Relaxed structures: Fm-3m Au(111) on Cmc21 Rb2Se3(110)

14 cells of Au(111) on 2 of Rb2Se3(110), with [2-31] along [001]; the film is strained by +2.5% and +0.1% in the plane and −1.8% along its normal. The learned potential PET-MAD placed the film on the substrate, for up to three pairs of terminations. DFT then relaxed up to 6 Å on each side of the interface, with the rest of the substrate held and the rest of the film rigid, and the same atoms of each slab alone.

The interface (Au70Rb32Se48), relaxed in r2SCAN+rVV10:
150
Lattice="0 7.8804 0 -13.3412 0 0 0 0 50.4" pbc="T T F"
Se -11.303 0.954 7.242
Se -4.633 0.954 7.242
Rb -7.981 0.151 7.397
Rb -1.31 0.151 7.397
Se -12.53 2.461 8.593
Se -5.859 2.461 8.593
Rb -11.589 6.047 9.346
Rb -4.918 6.047 9.346
Se -8.213 5.167 9.415
Se -1.543 5.167 9.415
Se -13.187 1.2 10.505
Se -6.516 1.2 10.505
Rb -9.803 2.198 10.525
Rb -3.133 2.198 10.525
Se -8.811 6.537 11.282
Se -2.14 6.537 11.282
Se -10.351 5.165 12.505
Se -3.681 5.165 12.505
Rb -6.987 3.94 12.627
Rb -0.316 3.94 12.627
Rb -12.291 0 13.613
Rb -5.621 0 13.613
Se -8.927 1.224 13.735
Se -2.256 1.224 13.735
Se -10.45 2.616 14.941
Se -3.78 2.616 14.941
Rb -9.449 6.161 15.664
Rb -2.779 6.161 15.664
Se -12.732 5.165 15.803
Se -6.061 5.165 15.803
Se -11.116 1.224 16.767
Se -4.445 1.224 16.767
Rb -7.728 2.221 16.906
Rb -1.057 2.221 16.906
Se -6.726 6.556 17.629
Se -0.056 6.556 17.629
Se -8.25 5.165 18.836
Se -1.579 5.165 18.836
Rb -11.556 3.94 18.958
Rb -4.886 3.94 18.958
Rb -10.19 0 19.944
Rb -3.519 0 19.944
Se -6.826 1.224 20.066
Se -0.155 1.224 20.066
Se -8.349 2.616 21.272
Se -1.679 2.616 21.272
Rb -7.348 6.161 21.995
Rb -0.677 6.161 21.995
Se -10.63 5.165 22.134
Se -3.96 5.165 22.134
Se -9.015 1.224 23.098
Se -2.344 1.224 23.098
Rb -12.297 2.221 23.237
Rb -5.627 2.221 23.237
Se -11.296 6.556 23.96
Se -4.625 6.556 23.96
Se -12.819 5.165 25.167
Se -6.149 5.165 25.167
Rb -9.455 3.94 25.289
Rb -2.784 3.94 25.289
Rb -8.089 0 26.275
Rb -1.418 0 26.275
Se -11.395 1.224 26.397
Se -4.724 1.224 26.397
Se -12.943 2.562 27.619
Se -6.245 2.612 27.602
Se -2.055 5.13 28.315
Rb -11.989 6.222 28.282
Rb -5.275 6.228 28.291
Se -8.751 5.149 28.37
Se -0.344 1.067 29.358
Se -6.993 1.192 29.388
Rb -3.653 1.85 29.988
Rb -10.339 2.062 30.043
Se -9.062 6.743 30.089
Se -2.371 6.49 30.212
Rb -0.255 3.998 30.853
Rb -6.92 4.216 30.948
Se -10.75 5.754 31.729
Se -3.521 4.737 31.939
Au -11.523 7.513 33.579
Au -8.639 0.043 33.738
Au -5.835 0.651 33.664
Au -2.892 1.249 33.738
Au -0.042 1.74 33.693
Au -10.563 2.286 33.741
Au -3.893 6.527 33.712
Au -7.732 2.724 33.792
Au -4.954 3.339 33.764
Au -1.864 3.926 33.82
Au -9.403 4.974 33.766
Au -0.976 6.872 33.776
Au -12.431 4.549 33.862
Au -6.689 5.778 33.882
Au -9.928 6.769 36.039
Au -4.209 0.058 36.093
Au -1.347 0.62 36.116
Au -11.82 1.115 36.083
Au -8.994 1.694 36.137
Au -6.092 2.297 36.138
Au -3.244 2.886 36.108
Au -0.377 3.406 36.135
Au -10.838 3.971 36.127
Au -7.985 4.527 36.115
Au -5.087 5.107 36.092
Au -2.279 5.698 36.074
Au -12.743 6.25 36.091
Au -7.062 7.396 36.142
Au -13.084 0.034 38.422
Au -10.225 0.596 38.422
Au -7.366 1.159 38.422
Au -4.508 1.722 38.422
Au -1.649 2.285 38.422
Au -12.131 2.848 38.422
Au -9.272 3.411 38.422
Au -6.413 3.974 38.422
Au -3.554 4.537 38.422
Au -0.696 5.099 38.422
Au -11.178 5.662 38.422
Au -8.319 6.225 38.422
Au -5.46 6.788 38.422
Au -2.602 7.351 38.422
Au -8.632 0.022 40.746
Au -5.773 0.585 40.746
Au -2.914 1.148 40.746
Au -0.055 1.711 40.746
Au -10.538 2.273 40.746
Au -7.679 2.836 40.746
Au -4.82 3.399 40.746
Au -1.961 3.962 40.746
Au -12.444 4.525 40.746
Au -9.585 5.088 40.746
Au -6.726 5.651 40.746
Au -3.867 6.214 40.746
Au -1.008 6.777 40.746
Au -11.491 7.339 40.746
Au -4.18 0.016 43.123
Au -1.321 0.579 43.123
Au -11.803 1.142 43.123
Au -8.944 1.705 43.123
Au -6.086 2.268 43.123
Au -3.227 2.831 43.123
Au -0.368 3.394 43.123
Au -10.85 3.957 43.123
Au -7.992 4.519 43.123
Au -5.133 5.082 43.123
Au -2.274 5.645 43.123
Au -12.756 6.208 43.123
Au -9.898 6.771 43.123
Au -7.039 7.334 43.123

The strained slab of Fm-3m Au(111) alone (Au70), relaxed in r2SCAN+rVV10:
70
Lattice="0 7.8804 0 -13.3412 0 0 0 0 23.04" pbc="T T F"
Au -8.668 0.04 6.864
Au -5.808 0.6 6.864
Au -2.949 1.164 6.864
Au -0.09 1.726 6.864
Au -10.573 2.291 6.864
Au -7.714 2.854 6.864
Au -4.855 3.415 6.864
Au -1.997 3.978 6.864
Au -12.48 4.541 6.864
Au -9.621 5.106 6.864
Au -6.762 5.667 6.864
Au -3.902 6.229 6.864
Au -1.044 6.793 6.864
Au -11.526 7.356 6.863
Au -4.208 0.028 9.21
Au -1.35 0.591 9.21
Au -11.832 1.154 9.21
Au -8.974 1.718 9.21
Au -6.115 2.28 9.21
Au -3.256 2.842 9.211
Au -0.398 3.405 9.21
Au -10.88 3.969 9.211
Au -8.021 4.532 9.211
Au -5.162 5.094 9.21
Au -2.303 5.657 9.21
Au -12.786 6.22 9.21
Au -9.927 6.783 9.21
Au -7.068 7.346 9.21
Au -13.098 0.017 11.522
Au -10.24 0.58 11.522
Au -7.381 1.143 11.522
Au -4.522 1.706 11.522
Au -1.663 2.269 11.522
Au -12.146 2.832 11.522
Au -9.287 3.394 11.522
Au -6.428 3.957 11.522
Au -3.569 4.52 11.522
Au -0.71 5.083 11.522
Au -11.193 5.646 11.522
Au -8.334 6.209 11.522
Au -5.475 6.772 11.522
Au -2.616 7.335 11.522
Au -8.646 0.006 13.846
Au -5.787 0.568 13.846
Au -2.929 1.131 13.846
Au -0.07 1.694 13.846
Au -10.552 2.257 13.846
Au -7.693 2.82 13.846
Au -4.834 3.383 13.846
Au -1.976 3.946 13.846
Au -12.458 4.509 13.846
Au -9.599 5.072 13.846
Au -6.74 5.634 13.846
Au -3.882 6.197 13.846
Au -1.023 6.76 13.846
Au -11.505 7.323 13.846
Au -4.194 0 16.223
Au -1.335 0.563 16.223
Au -11.818 1.126 16.223
Au -8.959 1.689 16.223
Au -6.1 2.252 16.223
Au -3.241 2.815 16.223
Au -0.383 3.377 16.223
Au -10.865 3.94 16.223
Au -8.006 4.503 16.223
Au -5.147 5.066 16.223
Au -2.288 5.629 16.223
Au -12.771 6.192 16.223
Au -9.912 6.755 16.223
Au -7.053 7.318 16.223
